Relaxed structures from a DFT study of S on O's site at the inversion domain boundary of the type IDB* on (10-10) in ZnO (P63mc)

They can include metastable forms and reference structures, such as a clean host or a free molecule. Learned potentials proposed many of the starting structures, and made any amorphous part.

A guest at one site (O143SZn144), relaxed in r2SCAN:
288
Lattice="9.7068 0 0 0 10.4233 0 0 0 33.7427" pbc="T T T"
O 6.471 8.393 0.839
Zn 0.006 10.372 0.849
Zn 3.229 10.372 0.849
Zn 6.471 10.369 0.816
O 0.005 3.183 0.865
O 3.231 3.183 0.865
O 6.471 3.184 0.858
Zn 0.002 5.16 0.863
Zn 3.234 5.16 0.863
Zn 6.471 5.159 0.854
O 0 8.394 0.852
O 3.236 8.394 0.852
O 4.862 0.582 1.746
O 8.08 0.582 1.746
O 1.618 0.571 1.789
Zn 1.618 2.548 1.803
Zn 4.853 2.559 1.793
Zn 8.09 2.559 1.793
O 1.618 5.787 1.797
O 4.856 5.781 1.792
O 8.087 5.781 1.792
Zn 1.618 7.765 1.781
Zn 4.858 7.756 1.768
Zn 8.084 7.756 1.768
O 1.618 8.4 3.648
O 4.864 8.389 3.633
O 8.078 8.389 3.633
Zn 4.884 10.364 3.594
Zn 8.058 10.364 3.594
O 1.618 3.158 3.676
O 4.854 3.172 3.665
O 8.089 3.172 3.665
Zn 1.618 5.134 3.661
Zn 4.862 5.148 3.661
Zn 8.081 5.148 3.661
Zn 1.618 10.381 3.668
O 3.28 0.579 4.528
O 9.662 0.579 4.528
Zn 3.241 7.733 4.534
Zn 9.702 7.733 4.534
O 6.471 0.569 4.575
Zn 6.471 2.547 4.595
Zn 3.239 2.559 4.624
Zn 9.704 2.559 4.624
O 3.237 5.768 4.578
O 6.471 5.783 4.603
O 9.705 5.768 4.578
Zn 6.471 7.757 4.579
Zn 3.464 10.288 6.338
Zn 9.478 10.288 6.338
O 3.289 8.322 6.408
O 9.653 8.322 6.408
O 6.471 8.406 6.445
O 6.471 3.19 6.46
O 3.24 3.254 6.474
O 9.703 3.254 6.474
Zn 3.239 5.237 6.482
Zn 6.471 5.164 6.483
Zn 9.703 5.237 6.482
Zn 6.471 10.385 6.457
O 4.907 0.594 7.402
O 8.035 0.594 7.402
Zn 4.844 2.623 7.386
Zn 8.098 2.623 7.386
Zn 1.618 2.746 7.446
O 1.618 5.827 7.398
O 4.869 5.769 7.42
O 8.073 5.769 7.42
Zn 4.879 7.785 7.388
Zn 8.064 7.785 7.388
Zn 1.618 7.895 7.371
S 1.618 0.419 7.455
Zn 4.842 0.638 9.373
Zn 8.101 0.638 9.373
O 4.847 2.67 9.358
O 8.096 2.67 9.358
O 1.618 2.768 9.434
Zn 1.618 5.867 9.368
Zn 4.859 5.86 9.387
Zn 8.084 5.86 9.387
O 1.618 7.886 9.353
O 4.852 7.894 9.352
O 8.091 7.894 9.352
Zn 1.618 0.765 9.675
O 6.471 0.056 10.292
Zn 3.272 3.317 10.312
Zn 6.471 3.267 10.266
Zn 9.67 3.317 10.312
O 3.239 5.29 10.302
O 6.471 5.252 10.299
O 9.703 5.29 10.302
Zn 0.008 8.506 10.265
Zn 3.228 8.506 10.265
Zn 6.471 8.501 10.267
O 3.278 0.063 10.392
O 9.665 0.063 10.392
O 6.471 7.879 12.146
Zn 3.265 0.705 12.25
Zn 6.471 0.69 12.161
Zn 9.678 0.705 12.25
O 3.242 2.678 12.182
O 6.471 2.668 12.154
O 9.7 2.678 12.182
Zn 0.001 5.92 12.172
Zn 3.235 5.92 12.172
Zn 6.471 5.905 12.163
O 0 7.892 12.154
O 3.236 7.892 12.154
O 1.618 0.07 13.121
O 4.881 0.057 13.132
O 8.061 0.057 13.132
Zn 1.618 3.306 13.099
Zn 4.866 3.303 13.102
Zn 8.076 3.303 13.102
O 1.618 5.282 13.095
O 4.854 5.279 13.094
O 8.088 5.279 13.094
Zn 1.618 8.514 13.086
Zn 4.857 8.504 13.086
Zn 8.085 8.504 13.086
Zn 1.618 0.694 14.989
Zn 4.864 0.692 14.991
Zn 8.078 0.692 14.991
O 1.618 2.671 14.967
O 4.857 2.669 14.968
O 8.085 2.669 14.968
Zn 1.618 5.906 14.964
Zn 4.854 5.902 14.964
Zn 8.088 5.902 14.964
O 1.618 7.882 14.957
O 4.854 7.878 14.958
O 8.088 7.878 14.958
O 3.238 0.06 15.905
O 6.471 0.054 15.923
O 9.704 0.06 15.905
Zn 3.237 3.296 15.895
Zn 6.471 3.297 15.904
Zn 9.706 3.296 15.895
O 0 5.273 15.892
O 3.235 5.273 15.892
O 6.471 5.273 15.895
Zn 3.237 8.505 15.889
Zn 6.471 8.502 15.893
Zn 9.706 8.505 15.889
Zn -0.001 0.684 17.771
Zn 3.236 0.684 17.771
Zn 6.471 0.685 17.783
O -0.001 2.662 17.761
O 3.236 2.662 17.761
O 6.471 2.662 17.768
Zn 0 5.896 17.761
Zn 3.235 5.896 17.761
Zn 6.471 5.895 17.764
O 0 7.873 17.756
O 3.236 7.873 17.756
O 6.471 7.871 17.761
O 1.618 0.053 18.696
O 4.851 0.052 18.701
O 8.091 0.052 18.701
Zn 1.618 3.289 18.69
Zn 4.852 3.289 18.694
Zn 8.091 3.289 18.694
O 1.618 5.265 18.69
O 4.852 5.266 18.691
O 8.09 5.266 18.691
Zn 1.618 8.499 18.687
Zn 4.853 8.498 18.689
Zn 8.09 8.498 18.689
Zn 1.618 0.676 20.564
Zn 4.852 0.676 20.568
Zn 8.09 0.676 20.568
O 1.618 2.654 20.556
O 4.853 2.654 20.559
O 8.089 2.654 20.559
Zn 1.618 5.888 20.559
Zn 4.853 5.888 20.561
Zn 8.089 5.888 20.561
O 1.618 7.865 20.553
O 4.853 7.865 20.555
O 8.089 7.865 20.555
O 0.001 0.045 21.49
O 3.234 0.045 21.49
O 6.471 0.045 21.491
Zn 0.001 3.285 21.481
Zn 3.235 3.285 21.481
Zn 6.471 3.285 21.481
O 0 5.258 21.487
O 3.235 5.258 21.487
O 6.471 5.258 21.487
Zn 0 8.495 21.478
Zn 3.235 8.495 21.478
Zn 6.471 8.495 21.478
O 0 2.64 23.347
O 3.235 2.64 23.347
O 6.471 2.64 23.348
O 0 7.851 23.345
O 3.236 7.851 23.345
O 6.471 7.851 23.345
Zn 0 0.661 23.367
Zn 3.235 0.661 23.367
Zn 6.471 0.661 23.367
Zn 0 5.872 23.365
Zn 3.235 5.872 23.365
Zn 6.471 5.872 23.365
O 1.618 0.053 24.271
O 4.853 0.054 24.272
O 8.089 0.054 24.272
Zn 1.618 3.238 24.256
Zn 4.853 3.237 24.257
Zn 8.089 3.237 24.257
O 1.618 5.266 24.272
O 4.853 5.266 24.273
O 8.089 5.266 24.273
Zn 1.618 8.448 24.253
Zn 4.853 8.449 24.254
Zn 8.089 8.449 24.254
Zn 1.618 0.006 26.237
Zn 4.853 0.006 26.238
Zn 8.089 0.006 26.238
O 1.618 3.19 26.223
O 4.853 3.19 26.224
O 8.089 3.19 26.224
Zn 1.618 5.218 26.239
Zn 4.853 5.218 26.24
Zn 8.089 5.218 26.24
O 1.618 8.401 26.22
O 4.853 8.401 26.221
O 8.089 8.401 26.221
O 0 0.605 27.144
O 3.235 0.605 27.144
O 6.471 0.605 27.145
Zn 0 2.584 27.13
Zn 3.235 2.584 27.13
Zn 6.471 2.584 27.131
O 0 5.815 27.149
O 3.235 5.815 27.149
O 6.471 5.816 27.149
Zn 0 7.794 27.126
Zn 3.235 7.794 27.126
Zn 6.471 7.795 27.127
O 0.001 3.198 29.008
O 3.235 3.198 29.008
O 6.471 3.198 29.009
Zn 0.001 5.171 29.015
Zn 3.235 5.171 29.015
Zn 6.471 5.171 29.016
O 0.001 8.409 29.003
O 3.234 8.409 29.003
O 6.471 8.409 29.005
Zn 0.001 10.383 29.009
Zn 3.234 10.383 29.009
Zn 6.471 10.383 29.012
O 1.618 0.591 29.933
O 4.851 0.591 29.93
O 8.091 0.591 29.93
Zn 1.618 2.568 29.936
Zn 4.852 2.568 29.935
Zn 8.09 2.568 29.935
O 1.618 5.801 29.941
O 4.853 5.801 29.939
O 8.09 5.801 29.939
Zn 1.618 7.778 29.93
Zn 4.852 7.778 29.928
Zn 8.09 7.778 29.928
O 1.618 3.19 31.806
O 4.851 3.19 31.805
O 8.092 3.19 31.805
Zn 1.618 5.166 31.807
Zn 4.851 5.166 31.805
Zn 8.092 5.166 31.805
O 1.618 8.401 31.799
O 4.85 8.402 31.796
O 8.092 8.402 31.796
Zn 1.618 10.378 31.797
Zn 4.847 10.379 31.793
Zn 8.095 10.379 31.793
O 0.002 0.583 32.727
O 3.233 0.583 32.727
O 6.471 0.586 32.704
Zn 0.001 2.56 32.739
Zn 3.234 2.56 32.739
Zn 6.471 2.562 32.732
O 0 5.793 32.739
O 3.235 5.793 32.739
O 6.471 5.792 32.732
Zn 0.001 7.77 32.727
Zn 3.235 7.77 32.727
Zn 6.471 7.768 32.715

A guest at one site (O143SZn144), relaxed in r2SCAN:
288
Lattice="9.7068 0 0 0 10.4233 0 0 0 33.7427" pbc="T T T"
O 0 3.216 0.832
O 3.26 3.222 0.825
O 6.448 3.222 0.825
Zn 0 5.196 0.856
Zn 3.242 5.199 0.858
Zn 6.465 5.199 0.858
O 0 8.426 0.861
O 3.24 8.427 0.855
O 6.467 8.427 0.855
Zn 0 10.402 0.857
Zn 3.244 10.402 0.851
Zn 6.463 10.402 0.851
Zn 1.64 2.589 1.722
Zn 8.067 2.589 1.722
O 1.624 0.613 1.777
O 4.854 0.61 1.798
O 8.084 0.613 1.777
Zn 4.854 2.59 1.792
O 1.62 5.82 1.783
O 4.854 5.826 1.801
O 8.087 5.82 1.783
Zn 1.622 7.795 1.786
Zn 4.854 7.804 1.799
Zn 8.085 7.795 1.786
O 1.649 3.223 3.581
O 8.058 3.223 3.581
O 1.646 8.436 3.648
O 8.061 8.436 3.648
Zn 1.653 10.404 3.643
Zn 8.054 10.404 3.643
O 4.854 3.217 3.658
Zn 1.604 5.206 3.663
Zn 4.854 5.193 3.67
Zn 8.103 5.206 3.663
O 4.854 8.434 3.666
Zn 4.854 10.414 3.67
Zn 0 2.507 4.355
O 0 5.924 4.547
O 0 0.549 4.556
O 3.239 0.631 4.607
O 6.468 0.631 4.607
Zn 3.228 2.61 4.592
Zn 6.48 2.61 4.592
O 3.23 5.809 4.602
O 6.477 5.809 4.602
Zn 3.241 7.784 4.596
Zn 6.466 7.784 4.596
Zn 0 7.896 4.572
Zn 0 0.057 6.482
O 3.281 3.232 6.47
O 6.426 3.232 6.47
S 0 3.254 6.478
Zn 3.218 5.215 6.491
Zn 6.489 5.215 6.491
Zn 0 5.51 6.473
O 3.263 8.442 6.456
O 6.443 8.441 6.456
O 0 8.477 6.467
Zn 3.269 10.409 6.47
Zn 6.438 10.409 6.47
O 4.853 0.611 7.423
Zn 4.853 2.638 7.424
O 4.853 5.787 7.404
O 1.655 5.94 7.398
O 8.051 5.94 7.398
Zn 4.853 7.809 7.391
Zn 1.636 7.959 7.417
Zn 8.071 7.959 7.417
O 1.654 0.497 7.455
O 8.053 0.497 7.455
Zn 1.817 2.514 7.513
Zn 7.89 2.514 7.513
Zn 1.623 0.552 9.43
Zn 4.853 0.631 9.392
Zn 8.082 0.552 9.43
O 4.853 2.664 9.389
Zn 4.853 5.82 9.37
Zn 1.619 5.875 9.359
Zn 8.087 5.875 9.359
O 4.853 7.849 9.362
O 1.621 7.908 9.387
O 8.085 7.908 9.387
O 1.658 2.584 9.452
O 8.048 2.584 9.452
O -0.001 0.008 10.337
O 3.262 0.011 10.327
O 6.444 0.011 10.327
Zn -0.001 3.241 10.253
Zn 3.25 3.264 10.335
Zn 6.456 3.264 10.335
O -0.001 5.23 10.256
O 3.225 5.243 10.287
O 6.481 5.243 10.287
Zn -0.001 8.456 10.315
Zn 3.256 8.458 10.299
Zn 6.45 8.458 10.299
Zn -0.001 5.848 12.143
Zn -0.001 0.676 12.192
Zn 3.241 0.658 12.189
Zn 6.465 0.658 12.189
O -0.001 2.647 12.155
O 3.244 2.632 12.198
O 6.461 2.632 12.198
Zn 3.234 5.87 12.165
Zn 6.472 5.87 12.165
O -0.001 7.824 12.178
O 3.238 7.841 12.173
O 6.468 7.841 12.173
O 1.617 0.025 13.103
O 4.853 0.023 13.118
O 8.089 0.025 13.103
Zn 1.612 3.259 13.098
Zn 4.853 3.266 13.128
Zn 8.094 3.259 13.098
O 1.615 5.237 13.086
O 4.853 5.242 13.092
O 8.09 5.237 13.086
Zn 1.616 8.47 13.095
Zn 4.853 8.47 13.105
Zn 8.09 8.47 13.095
Zn 1.618 0.655 14.97
Zn 4.853 0.656 14.98
Zn 8.088 0.655 14.97
O 1.615 2.632 14.966
O 4.853 2.632 14.987
O 8.09 2.632 14.966
Zn 1.615 5.868 14.954
Zn 4.853 5.868 14.963
Zn 8.09 5.868 14.954
O 1.617 7.844 14.963
O 4.853 7.843 14.971
O 8.088 7.844 14.963
O -0.001 0.026 15.897
O 3.232 0.026 15.902
O 6.473 0.026 15.902
Zn -0.001 3.263 15.896
Zn 3.229 3.263 15.9
Zn 6.477 3.263 15.9
O -0.001 5.239 15.888
O 3.232 5.24 15.888
O 6.473 5.24 15.888
Zn -0.001 8.472 15.892
Zn 3.233 8.472 15.896
Zn 6.472 8.472 15.896
Zn -0.001 0.657 17.763
Zn 3.234 0.657 17.767
Zn 6.472 0.657 17.767
O -0.001 2.634 17.761
O 3.233 2.634 17.765
O 6.472 2.634 17.765
Zn -0.001 5.869 17.755
Zn 3.234 5.868 17.756
Zn 6.471 5.868 17.756
O -0.001 7.845 17.759
O 3.234 7.845 17.762
O 6.471 7.845 17.762
O 1.616 0.028 18.693
O 4.853 0.028 18.693
O 8.09 0.028 18.693
Zn 1.615 3.265 18.691
Zn 4.853 3.264 18.689
Zn 8.09 3.265 18.691
O 1.616 5.241 18.687
O 4.853 5.241 18.686
O 8.089 5.241 18.687
Zn 1.616 8.475 18.689
Zn 4.853 8.475 18.688
Zn 8.089 8.475 18.689
Zn 1.617 0.658 20.56
Zn 4.853 0.658 20.56
Zn 8.089 0.658 20.56
O 1.617 2.636 20.557
O 4.853 2.636 20.555
O 8.089 2.636 20.557
Zn 1.617 5.87 20.555
Zn 4.853 5.87 20.554
Zn 8.089 5.87 20.555
O 1.617 7.847 20.555
O 4.853 7.847 20.555
O 8.089 7.847 20.555
O -0.001 0.031 21.487
O 3.235 0.031 21.486
O 6.471 0.031 21.486
Zn -0.001 3.27 21.478
Zn 3.235 3.27 21.476
Zn 6.47 3.27 21.476
O -0.001 5.243 21.483
O 3.235 5.243 21.482
O 6.47 5.243 21.482
Zn -0.001 8.481 21.478
Zn 3.235 8.481 21.477
Zn 6.471 8.481 21.477
O 0 2.631 23.345
O 3.235 2.632 23.344
O 6.471 2.632 23.344
O 0 7.844 23.346
O 3.235 7.844 23.346
O 6.471 7.844 23.346
Zn 0 0.652 23.362
Zn 3.235 0.652 23.362
Zn 6.471 0.652 23.362
Zn 0 5.865 23.359
Zn 3.235 5.865 23.358
Zn 6.471 5.865 23.358
O 1.617 0.048 24.268
O 4.853 0.048 24.268
O 8.089 0.048 24.268
Zn 1.617 3.233 24.251
Zn 4.853 3.233 24.251
Zn 8.089 3.233 24.251
O 1.617 5.261 24.266
O 4.853 5.261 24.266
O 8.089 5.261 24.266
Zn 1.617 8.443 24.254
Zn 4.853 8.443 24.254
Zn 8.089 8.443 24.254
Zn 1.617 0.009 26.235
Zn 4.853 0.009 26.235
Zn 8.09 0.009 26.235
O 1.617 3.194 26.217
O 4.853 3.193 26.217
O 8.09 3.194 26.217
Zn 1.617 5.222 26.233
Zn 4.853 5.222 26.233
Zn 8.09 5.222 26.233
O 1.617 8.404 26.221
O 4.853 8.404 26.221
O 8.09 8.404 26.221
O 0 0.61 27.144
O 3.235 0.61 27.142
O 6.472 0.61 27.142
Zn 0 2.589 27.125
Zn 3.235 2.589 27.121
Zn 6.472 2.589 27.121
O 0 5.822 27.143
O 3.235 5.822 27.141
O 6.471 5.822 27.141
Zn 0 7.801 27.13
Zn 3.235 7.801 27.128
Zn 6.472 7.801 27.128
O 0 3.211 29
O 3.234 3.212 28.995
O 6.474 3.212 28.995
Zn 0 5.185 29.013
Zn 3.235 5.185 29.01
Zn 6.472 5.185 29.01
O 0 8.422 29.006
O 3.234 8.422 29.004
O 6.473 8.422 29.004
Zn 0 10.395 29.013
Zn 3.234 10.395 29.01
Zn 6.473 10.395 29.01
O 1.618 0.606 29.935
O 4.854 0.606 29.929
O 8.089 0.606 29.935
Zn 1.619 2.584 29.924
Zn 4.854 2.583 29.914
Zn 8.089 2.584 29.924
O 1.618 5.818 29.935
O 4.854 5.819 29.93
O 8.089 5.818 29.935
Zn 1.618 7.795 29.935
Zn 4.854 7.796 29.93
Zn 8.089 7.795 29.935
O 1.62 3.214 31.79
O 4.854 3.217 31.776
O 8.087 3.214 31.79
Zn 1.619 5.192 31.803
Zn 4.854 5.193 31.798
Zn 8.088 5.192 31.803
O 1.618 8.425 31.803
O 4.854 8.424 31.797
O 8.089 8.425 31.803
Zn 1.619 10.401 31.802
Zn 4.854 10.4 31.795
Zn 8.089 10.401 31.802
O 0 0.606 32.731
O 3.239 0.608 32.728
O 6.469 0.608 32.728
Zn 0 2.584 32.71
Zn 3.244 2.585 32.708
Zn 6.463 2.585 32.708
O 0 5.821 32.73
O 3.238 5.822 32.73
O 6.469 5.822 32.73
Zn 0 7.798 32.735
Zn 3.238 7.798 32.731
Zn 6.47 7.798 32.731

A guest at one site (O143SZn144), relaxed in r2SCAN:
288
Lattice="9.7068 0 0 0 10.4233 0 0 0 33.7427" pbc="T T T"
O 3.248 8.408 0.839
O 6.461 8.408 0.839
Zn 3.267 10.384 0.794
Zn 6.442 10.384 0.793
O 0.001 3.182 0.872
O 3.24 3.194 0.853
O 6.469 3.194 0.853
Zn 0.001 5.158 0.857
Zn 3.243 5.168 0.855
Zn 6.466 5.168 0.855
O 0.001 8.428 0.851
Zn 0.001 10.409 0.864
O 1.665 0.597 1.728
O 8.044 0.597 1.729
Zn 1.622 7.773 1.749
Zn 8.087 7.773 1.749
O 4.855 0.59 1.773
Zn 1.627 2.579 1.813
Zn 4.855 2.571 1.794
Zn 8.082 2.578 1.814
O 1.62 5.806 1.769
O 4.855 5.797 1.801
O 8.089 5.806 1.769
Zn 4.855 7.773 1.787
Zn 1.808 10.302 3.545
Zn 7.898 10.302 3.546
O 1.653 3.3 3.646
O 8.053 3.3 3.646
O 1.656 8.34 3.637
O 8.05 8.34 3.637
Zn 4.853 10.388 3.641
O 4.853 3.19 3.663
Zn 4.853 5.162 3.67
Zn 1.635 5.275 3.662
Zn 8.071 5.275 3.662
O 4.853 8.411 3.652
S 0 0.611 4.638
O 3.284 0.602 4.606
O 6.422 0.602 4.606
Zn 3.222 2.579 4.591
Zn 6.485 2.579 4.591
Zn 0 2.865 4.609
O 0 5.841 4.618
O 3.258 5.804 4.629
O 6.448 5.804 4.629
Zn 0 7.845 4.605
Zn 3.264 7.767 4.617
Zn 6.442 7.767 4.617
O 3.225 3.188 6.474
O 6.479 3.188 6.475
O 9.705 3.3 6.532
Zn 3.241 5.168 6.501
Zn 6.463 5.168 6.501
Zn 9.705 5.277 6.525
O 9.705 8.345 6.53
O 3.239 8.436 6.47
O 6.465 8.436 6.471
Zn 3.226 10.421 6.489
Zn 6.478 10.421 6.489
Zn 9.705 10.303 6.77
O 4.852 0.577 7.412
Zn 1.602 2.608 7.405
Zn 4.852 2.6 7.384
Zn 8.102 2.608 7.405
O 1.644 5.794 7.43
O 4.852 5.799 7.411
O 8.06 5.794 7.43
Zn 1.655 7.809 7.413
Zn 4.852 7.833 7.393
Zn 8.048 7.809 7.413
O 1.654 0.574 7.502
O 8.05 0.574 7.502
Zn 4.851 0.63 9.377
O 1.616 2.681 9.38
O 4.851 2.662 9.356
O 8.085 2.681 9.38
Zn 1.62 5.843 9.397
Zn 4.851 5.849 9.377
Zn 8.081 5.843 9.398
O 1.62 7.875 9.379
O 4.851 7.878 9.36
O 8.081 7.875 9.38
Zn 1.637 0.661 9.458
Zn 8.064 0.661 9.458
O 3.255 0.034 10.329
O 6.447 0.034 10.329
O 9.704 0.04 10.317
Zn 3.243 3.272 10.28
Zn 6.458 3.272 10.281
Zn 9.704 3.279 10.288
O 3.241 5.251 10.303
O 6.46 5.251 10.303
O 9.704 5.258 10.304
Zn 3.239 8.479 10.286
Zn 6.463 8.479 10.286
Zn 9.704 8.481 10.279
Zn 3.242 0.68 12.191
Zn 6.459 0.68 12.191
Zn 9.704 0.678 12.187
O 3.235 2.654 12.16
O 6.466 2.654 12.16
O 9.704 2.652 12.164
Zn 3.235 5.888 12.171
Zn 6.466 5.888 12.171
Zn 9.704 5.894 12.173
O 3.235 7.861 12.164
O 6.466 7.861 12.164
O 9.704 7.867 12.16
O 1.618 0.045 13.101
O 4.85 0.041 13.117
O 8.083 0.045 13.101
Zn 1.617 3.28 13.089
Zn 4.85 3.28 13.094
Zn 8.085 3.28 13.088
O 1.615 5.257 13.093
O 4.851 5.256 13.098
O 8.086 5.257 13.093
Zn 1.616 8.49 13.089
Zn 4.85 8.488 13.096
Zn 8.085 8.49 13.088
Zn 1.616 0.674 14.968
Zn 4.851 0.675 14.978
Zn 8.086 0.674 14.967
O 1.616 2.651 14.957
O 4.851 2.651 14.962
O 8.086 2.651 14.957
Zn 1.616 5.885 14.96
Zn 4.851 5.885 14.965
Zn 8.086 5.885 14.96
O 1.616 7.862 14.957
O 4.851 7.861 14.963
O 8.087 7.862 14.957
O 3.231 0.043 15.898
O 6.471 0.043 15.897
O 9.704 0.043 15.893
Zn 3.232 3.279 15.89
Zn 6.47 3.279 15.89
Zn 9.704 3.279 15.887
O 3.232 5.256 15.891
O 6.47 5.255 15.891
O 9.704 5.256 15.889
Zn 3.232 8.489 15.89
Zn 6.47 8.489 15.89
Zn 9.704 8.489 15.887
Zn 3.233 0.671 17.763
Zn 6.471 0.671 17.763
Zn 9.705 0.671 17.759
O 3.234 2.648 17.756
O 6.47 2.648 17.756
O 9.706 2.648 17.754
Zn 3.234 5.883 17.758
Zn 6.47 5.882 17.758
Zn 9.705 5.882 17.756
O 3.234 7.859 17.756
O 6.47 7.859 17.756
O 9.706 7.859 17.754
O 1.615 0.041 18.688
O 4.852 0.041 18.688
O 8.089 0.041 18.688
Zn 1.616 3.277 18.684
Zn 4.852 3.277 18.684
Zn 8.088 3.277 18.684
O 1.616 5.253 18.686
O 4.852 5.253 18.686
O 8.088 5.253 18.686
Zn 1.616 8.488 18.684
Zn 4.852 8.488 18.684
Zn 8.088 8.488 18.683
O 1.618 7.856 20.55
O 8.089 7.856 20.55
Zn 1.618 0.668 20.555
Zn 4.853 0.668 20.556
Zn 8.089 0.668 20.555
O 1.618 2.645 20.55
O 4.853 2.645 20.551
O 8.089 2.645 20.55
Zn 1.618 5.879 20.554
Zn 4.853 5.879 20.554
Zn 8.089 5.879 20.554
O 4.853 7.856 20.55
O 0 0.038 21.48
O 3.235 0.038 21.481
O 6.471 0.038 21.481
Zn 0 3.277 21.473
Zn 3.235 3.277 21.473
Zn 6.471 3.277 21.473
O 0 5.25 21.481
O 3.235 5.25 21.481
O 6.471 5.25 21.481
Zn 0 8.488 21.472
Zn 3.236 8.488 21.472
Zn 6.471 8.488 21.472
O 0.001 2.636 23.341
O 3.237 2.636 23.341
O 6.472 2.636 23.341
O 0.001 7.846 23.339
O 3.237 7.846 23.34
O 6.472 7.846 23.34
Zn 0.001 0.657 23.356
Zn 3.237 0.657 23.357
Zn 6.472 0.657 23.357
Zn 0.001 5.867 23.358
Zn 3.237 5.867 23.358
Zn 6.472 5.867 23.358
Zn 1.619 3.235 24.25
Zn 8.09 3.235 24.25
Zn 1.619 8.445 24.247
Zn 4.855 8.446 24.248
Zn 8.09 8.445 24.247
O 1.618 0.05 24.26
O 8.09 0.05 24.261
O 4.854 0.05 24.262
Zn 4.855 3.234 24.251
O 1.619 5.263 24.265
O 4.854 5.263 24.266
O 8.09 5.263 24.265
Zn 1.619 0.008 26.226
Zn 4.856 0.008 26.229
Zn 8.093 0.008 26.226
O 1.619 3.192 26.216
O 4.856 3.191 26.218
O 8.092 3.192 26.217
Zn 1.619 5.219 26.232
Zn 4.856 5.219 26.233
Zn 8.092 5.219 26.232
O 1.619 8.402 26.214
O 4.856 8.403 26.215
O 8.093 8.402 26.214
O 0.002 0.607 27.136
O 3.236 0.608 27.132
O 6.476 0.608 27.132
Zn 0.003 2.587 27.126
Zn 3.237 2.587 27.124
Zn 6.475 2.587 27.124
O 0.002 5.818 27.143
O 3.237 5.818 27.141
O 6.474 5.818 27.141
Zn 0.003 7.797 27.122
Zn 3.237 7.797 27.119
Zn 6.475 7.797 27.119
O 0.003 3.204 29.003
O 3.235 3.203 29.001
O 6.477 3.203 29.001
Zn 0.003 5.177 29.011
Zn 3.236 5.176 29.009
Zn 6.476 5.176 29.009
O 0.003 8.414 28.999
O 3.236 8.414 28.997
O 6.477 8.414 28.997
Zn 0.003 10.388 29.002
Zn 3.232 10.388 28.997
Zn 6.48 10.388 28.997
O 1.618 0.598 29.925
O 4.856 0.6 29.902
O 8.094 0.597 29.925
Zn 1.619 2.575 29.933
Zn 4.856 2.577 29.924
Zn 8.093 2.575 29.933
O 1.62 5.808 29.936
O 4.856 5.807 29.929
O 8.092 5.808 29.936
Zn 1.62 7.786 29.927
Zn 4.856 7.783 29.915
Zn 8.093 7.786 29.927
O 1.616 3.201 31.802
O 4.856 3.201 31.792
O 8.095 3.201 31.802
Zn 1.618 5.177 31.803
Zn 4.856 5.176 31.795
Zn 8.093 5.177 31.803
O 1.62 8.411 31.796
O 4.856 8.409 31.784
O 8.092 8.411 31.796
Zn 1.614 10.389 31.791
Zn 4.856 10.384 31.758
Zn 8.098 10.388 31.791
O 0.002 0.593 32.728
O 3.247 0.599 32.687
O 6.465 0.599 32.687
Zn 0.002 2.57 32.74
Zn 3.239 2.576 32.727
Zn 6.473 2.576 32.727
O 0.002 5.806 32.736
O 3.241 5.801 32.731
O 6.471 5.801 32.731
Zn 0.002 7.785 32.728
Zn 3.242 7.776 32.715
Zn 6.47 7.776 32.715
